Relaxed structures from a DFT study of these cases:
- HfCl4 adsorbed on a full inhibitor layer of diethyl sulfide (bound by Et2S → C2H5S* + C2H5*; 2.5 per nm²) on bare Ru(0001)
- the reaction HfCl4 → HfCl3* + Cl* at a full inhibitor layer of diethyl sulfide (bound by Et2S → C2H5S* + C2H5*; 2.5 per nm²) on bare Ru(0001)
- the reaction [C2H5S]* + HfCl4 → Cl* + [C2H5S]HfCl3 at a full inhibitor layer of diethyl sulfide (bound by Et2S → C2H5S* + C2H5*; 2.5 per nm²) on bare Ru(0001)
- HfCl4 adsorbed on a full inhibitor layer of diethyl sulfide (bound by Et2S → C2H5S* + C2H5*; 2.5 per nm²), less one molecule per cell, on bare Ru(0001)
- the reaction HfCl4 → HfCl3* + Cl* at a full inhibitor layer of diethyl sulfide (bound by Et2S → C2H5S* + C2H5*; 2.5 per nm²), less one molecule per cell, on bare Ru(0001)

They can include metastable forms and reference structures, such as a clean host or a free molecule. Learned potentials proposed many of the starting structures, and made any amorphous part.

A slab (C12H30Ru100S3), relaxed in r2SCAN+rVV10 with the first 50 atoms held:
145
Lattice="13.485 0 0 -6.7425 11.6784 0 0 0 25" pbc="T T F"
Ru 0 1.557 6
Ru 2.697 1.557 6
Ru 5.394 1.557 6
Ru 8.091 1.557 6
Ru 10.788 1.557 6
Ru -1.349 3.893 6
Ru 1.348 3.893 6
Ru 4.045 3.893 6
Ru 6.742 3.893 6
Ru 9.439 3.893 6
Ru -2.697 6.229 6
Ru 0 6.229 6
Ru 2.697 6.229 6
Ru 5.394 6.229 6
Ru 8.091 6.229 6
Ru -4.046 8.564 6
Ru -1.349 8.564 6
Ru 1.348 8.564 6
Ru 4.045 8.564 6
Ru 6.742 8.564 6
Ru -5.394 10.9 6
Ru -2.697 10.9 6
Ru 0 10.9 6
Ru 2.697 10.9 6
Ru 5.394 10.9 6
Ru 1.348 0.779 8.126
Ru 4.045 0.779 8.126
Ru 6.742 0.779 8.126
Ru 9.439 0.779 8.126
Ru 12.136 0.779 8.126
Ru 0 3.114 8.126
Ru 2.697 3.114 8.126
Ru 5.394 3.114 8.126
Ru 8.091 3.114 8.126
Ru 10.788 3.114 8.126
Ru -1.349 5.45 8.126
Ru 1.348 5.45 8.126
Ru 4.045 5.45 8.126
Ru 6.742 5.45 8.126
Ru 9.439 5.45 8.126
Ru -2.697 7.786 8.126
Ru 0 7.786 8.126
Ru 2.697 7.786 8.126
Ru 5.394 7.786 8.126
Ru 8.091 7.786 8.126
Ru -4.046 10.121 8.126
Ru -1.349 10.121 8.126
Ru 1.348 10.121 8.126
Ru 4.045 10.121 8.126
Ru 6.742 10.121 8.126
Ru 8.108 1.546 10.234
Ru 0.001 1.557 10.236
Ru 4.044 3.913 10.231
Ru -0.004 6.229 10.247
Ru 2.702 6.235 10.242
Ru 5.39 6.218 10.229
Ru 8.087 6.226 10.24
Ru -4.042 8.568 10.234
Ru 4.042 8.563 10.247
Ru 2.684 10.901 10.216
Ru 10.775 1.544 10.26
Ru 2.694 1.556 10.267
Ru 5.408 1.559 10.255
Ru -1.345 3.903 10.268
Ru 1.348 3.896 10.258
Ru 6.75 3.889 10.265
Ru 9.436 3.898 10.252
Ru -2.693 6.227 10.256
Ru -1.345 8.554 10.258
Ru 1.347 8.568 10.254
Ru 6.743 8.551 10.252
Ru -5.383 10.903 10.271
Ru -2.706 10.897 10.25
Ru 0.019 10.91 10.258
Ru 5.377 10.908 10.251
Ru 6.671 0.746 12.339
Ru 1.372 0.776 12.338
Ru 4.082 0.769 12.313
Ru 12.113 0.781 12.32
Ru 8.103 3.094 12.327
Ru 0.007 3.169 12.342
Ru 2.725 3.16 12.306
Ru 5.389 3.165 12.294
Ru 10.779 3.157 12.286
Ru 9.424 5.425 12.292
Ru -1.331 5.469 12.311
Ru 1.32 5.483 12.293
Ru 6.775 5.477 12.285
Ru -2.653 7.743 12.344
Ru 8.085 7.743 12.328
Ru 0.03 7.779 12.304
Ru 2.659 7.771 12.298
Ru 5.372 7.77 12.337
Ru -1.297 10.102 12.282
Ru 1.365 10.1 12.289
Ru 4.031 10.113 12.331
Ru 6.724 10.118 12.305
Ru -4.043 10.16 12.341
Ru 9.394 0.828 12.377
Ru 4.041 5.429 12.355
S 0.005 1.57 14.003
C 4.057 4.082 14.047
S -4.04 8.537 13.988
S 5.29 9.278 14.085
C 5.576 0.526 14.207
H 4.454 0.766 14.248
C 8.955 1.917 14.215
H 8.165 2.759 14.225
H 3.189 3.342 14.191
H 4.973 3.404 14.195
H 10.759 3.181 14.509
H -1.336 9.999 14.473
H 8.411 1.143 14.769
H 5.991 1.377 14.762
C 10.129 2.433 15.036
C -0.978 10.912 14.995
H 0.079 10.735 15.206
H 10.788 1.61 15.308
C 4.025 4.945 15.317
H 3.117 5.55 15.336
H 4.881 5.622 15.334
H 3.196 10.78 15.508
H -3.32 6.173 15.552
H 8.41 6.32 15.642
H 3.719 8.329 15.585
C 4.492 9.084 15.743
C 0.234 1.573 15.834
H 2.376 1.795 15.777
C -4.023 8.195 15.8
H 9.791 2.944 15.948
H 1.486 3.325 15.873
H -1.532 10.927 15.943
C 9.348 6.706 16.044
H 0.244 0.518 16.116
H -0.654 2.052 16.249
C 1.508 2.29 16.22
H 4.051 4.326 16.223
H -3.088 8.614 16.173
H -4.863 8.759 16.211
C 3.922 10.398 16.229
H 4.707 11.147 16.348
H 5.26 8.68 16.407
H 9.389 6.496 17.116
H 3.428 10.261 17.195
H 1.625 2.292 17.307
